Relaxed surfaces of Ge2VO6 (C2/c)

Miller indices refer to the conventional cell with roughly a = 10.1 Å, b = 8.9 Å, c = 5.6 Å, beta = 110.5°. A slab's termination, or an adsorbate's site, needn't be the most stable one. Unless it was free, the lattice is the bulk crystal's, which may come from another functional.

A (110) slab with H2O added as an adsorbate (16 Ge, 2 H, 49 O and 8 V atoms, net moment 8 μB), relaxed in r2SCAN+U with the first 22 atoms held:
75
Lattice="-3.7708 6.4136 0 -7.2612 -6.4136 0 0 0 26.8882" pbc="T T F"
O -6.965 -2.786 5.92
O -5.219 3.628 5.922
O -6.274 0.289 6.253
O -0.756 0.289 6.253
V -7.798 -4.337 6.591
V -6.054 2.077 6.591
Ge -6.678 -1.335 6.924
Ge -4.933 5.079 6.925
O -7.605 2.801 7.016
O -2.088 2.802 7.014
O -8.181 -1.114 7.806
O -2.665 -1.114 7.808
O -6.95 -4.174 8.148
O -5.431 -1.567 8.131
O -5.203 2.238 8.147
O -3.687 4.845 8.134
Ge -9.39 -2.312 8.225
Ge -3.874 -2.312 8.226
Ge -7.004 -4.863 9.734
O -9.286 0.67 9.702
O -3.77 0.67 9.702
Ge -5.259 1.55 9.734
O -9.22 -2.883 9.875
O -3.693 -2.884 9.869
O -6.583 0.451 9.874
O -1.071 0.459 9.882
Ge -8.015 0.43 10.848
Ge -2.505 0.437 10.855
O -6.953 -3.633 11.018
O -5.205 2.771 11.025
V -8.78 -2.809 11.58
V -3.247 -2.808 11.573
O -8.096 -1.074 11.681
O -2.572 -1.071 11.682
O -8.081 1.845 11.923
O -2.574 1.843 11.943
O -4.885 -2.254 12.438
O -6.785 -5.7 12.503
O -5.044 0.702 12.509
O -3.142 4.151 12.468
V -5.974 -4.004 12.728
V -4.241 2.393 12.771
O -7.781 -3.095 13.28
O -6.035 3.316 13.274
Ge -4.916 -0.763 13.404
Ge -10.445 -0.749 13.402
O -5.565 -4.09 14.43
O -3.487 -0.68 14.392
O -8.999 -0.65 14.371
Ge -7.724 -1.815 14.496
Ge -2.199 -1.835 14.513
O -6.211 -0.976 14.548
O -3.891 2.286 14.482
O -4.481 5.462 14.54
Ge -5.287 -4.637 16.085
O -7.971 -2.48 16.102
O -6.212 3.873 16.086
O -7.478 1.093 16.161
O -2.009 1.182 16.196
Ge -3.613 1.828 16.182
O -10.254 0.611 16.575
O -4.696 0.537 16.724
O -5.454 -3.229 17.147
O -3.833 3.195 17.234
Ge -6.296 0.809 17.429
Ge -0.762 0.85 17.375
V -7.062 -2.532 17.615
V -5.44 3.944 17.701
H -3.782 -0.922 17.934
H -4.206 -2.391 18.049
O -6.742 -0.788 18.095
O -1.158 -0.725 18.056
O -7.782 -4.053 18.323
O -3.564 -1.742 18.408
O -6.13 2.301 18.353

A (110) slab with NH3 added as an adsorbate (16 Ge, 3 H, 1 N, 48 O and 8 V atoms, net moment 8 μB), relaxed in r2SCAN+U with the first 22 atoms held:
76
Lattice="-3.7708 6.4136 0 -7.2612 -6.4136 0 0 0 26.8882" pbc="T T F"
O -6.965 -2.786 5.92
O -5.219 3.628 5.922
O -6.274 0.289 6.253
O -0.756 0.289 6.253
V -7.798 -4.337 6.591
V -6.054 2.077 6.591
Ge -6.678 -1.335 6.924
Ge -4.933 5.079 6.925
O -7.605 2.801 7.016
O -2.088 2.802 7.014
O -8.181 -1.114 7.806
O -2.665 -1.114 7.808
O -6.95 -4.174 8.148
O -5.431 -1.567 8.131
O -5.203 2.238 8.147
O -3.687 4.845 8.134
Ge -9.39 -2.312 8.225
Ge -3.874 -2.312 8.226
Ge -7.004 -4.863 9.734
O -9.286 0.67 9.702
O -3.77 0.67 9.702
Ge -5.259 1.55 9.734
O -9.208 -2.873 9.877
O -3.701 -2.887 9.869
O -6.586 0.457 9.877
O -1.066 0.453 9.881
Ge -8.018 0.436 10.854
Ge -2.502 0.434 10.851
O -6.953 -3.644 11.029
O -5.204 2.784 11.015
V -8.765 -2.802 11.587
V -3.261 -2.804 11.574
O -8.09 -1.066 11.689
O -2.574 -1.073 11.679
O -8.085 1.85 11.93
O -2.568 1.846 11.929
O -4.892 -2.251 12.438
O -3.139 4.158 12.449
O -6.76 -5.717 12.53
O -5.048 0.713 12.487
V -5.983 -4.008 12.742
V -4.238 2.407 12.727
O -7.781 -3.096 13.295
O -6.047 3.32 13.275
Ge -10.417 -0.77 13.424
Ge -4.941 -0.749 13.389
O -5.593 -4.081 14.446
O -9.005 -0.723 14.438
O -3.494 -0.648 14.361
O -3.857 2.307 14.433
Ge -2.217 -1.81 14.487
O -6.225 -0.956 14.533
O -4.475 5.44 14.541
Ge -7.702 -1.866 14.579
Ge -5.313 -4.64 16.095
O -1.964 1.11 16.129
O -7.472 1.161 16.108
Ge -3.556 1.762 16.084
O -6.226 3.938 16.096
O -7.837 -2.535 16.18
O -10.24 0.569 16.608
O -4.722 0.58 16.627
O -3.704 3.172 17.138
O -5.415 -3.277 17.208
Ge -0.766 0.833 17.376
Ge -6.291 0.865 17.362
V -5.258 3.907 17.573
V -6.933 -2.528 17.766
O -1.223 -0.754 18.074
O -6.76 -0.686 18.079
O -6.057 2.378 18.307
O -7.805 -4.123 18.357
H -5.038 -2.842 19.651
N -6.024 -2.652 19.795
H -6.428 -3.43 20.301
H -6.113 -1.804 20.34

A (110) slab (16 Ge, 48 O and 8 V atoms, net moment 8 μB), relaxed in r2SCAN+U with the first 22 atoms held:
72
Lattice="-3.7708 6.4136 0 -7.2612 -6.4136 0 0 0 26.8882" pbc="T T F"
O -6.965 -2.786 5.92
O -5.219 3.628 5.922
O -6.274 0.289 6.253
O -0.756 0.289 6.253
V -7.798 -4.337 6.591
V -6.054 2.077 6.591
Ge -6.678 -1.335 6.924
Ge -4.933 5.079 6.925
O -7.605 2.801 7.016
O -2.088 2.802 7.014
O -8.181 -1.114 7.806
O -2.665 -1.114 7.808
O -6.95 -4.174 8.148
O -5.431 -1.567 8.131
O -5.203 2.238 8.147
O -3.687 4.845 8.134
Ge -9.39 -2.312 8.225
Ge -3.874 -2.312 8.226
Ge -7.004 -4.863 9.734
O -9.286 0.67 9.702
O -3.77 0.67 9.702
Ge -5.259 1.55 9.734
O -9.213 -2.882 9.872
O -3.698 -2.884 9.872
O -6.586 0.456 9.874
O -1.068 0.455 9.878
Ge -8.017 0.433 10.85
Ge -2.502 0.433 10.851
O -6.952 -3.638 11.022
O -5.207 2.777 11.021
V -8.772 -2.807 11.578
V -3.257 -2.806 11.578
O -8.09 -1.072 11.682
O -2.572 -1.073 11.68
O -8.087 1.844 11.93
O -2.57 1.845 11.929
O -4.887 -2.256 12.449
O -6.792 -5.706 12.508
O -5.045 0.707 12.498
O -3.142 4.157 12.451
V -5.982 -4.012 12.743
V -4.237 2.403 12.742
O -7.786 -3.096 13.283
O -6.042 3.318 13.284
Ge -10.444 -0.756 13.405
Ge -4.928 -0.754 13.399
O -5.591 -4.111 14.445
O -9.006 -0.663 14.384
O -3.489 -0.66 14.378
O -3.85 2.294 14.443
Ge -7.725 -1.824 14.512
Ge -2.212 -1.824 14.513
O -6.223 -0.965 14.539
O -4.476 5.439 14.546
Ge -5.303 -4.648 16.109
O -7.954 -2.495 16.115
Ge -3.558 1.762 16.108
O -6.218 3.928 16.119
O -7.474 1.128 16.164
O -1.96 1.124 16.165
O -10.238 0.571 16.626
O -4.721 0.567 16.628
O -3.709 3.18 17.146
O -5.45 -3.236 17.155
Ge -6.273 0.839 17.407
Ge -0.757 0.839 17.408
V -7.006 -2.512 17.614
V -5.263 3.903 17.614
O -6.732 -0.749 18.086
O -1.212 -0.748 18.088
O -7.779 -4.056 18.324
O -6.031 2.357 18.322
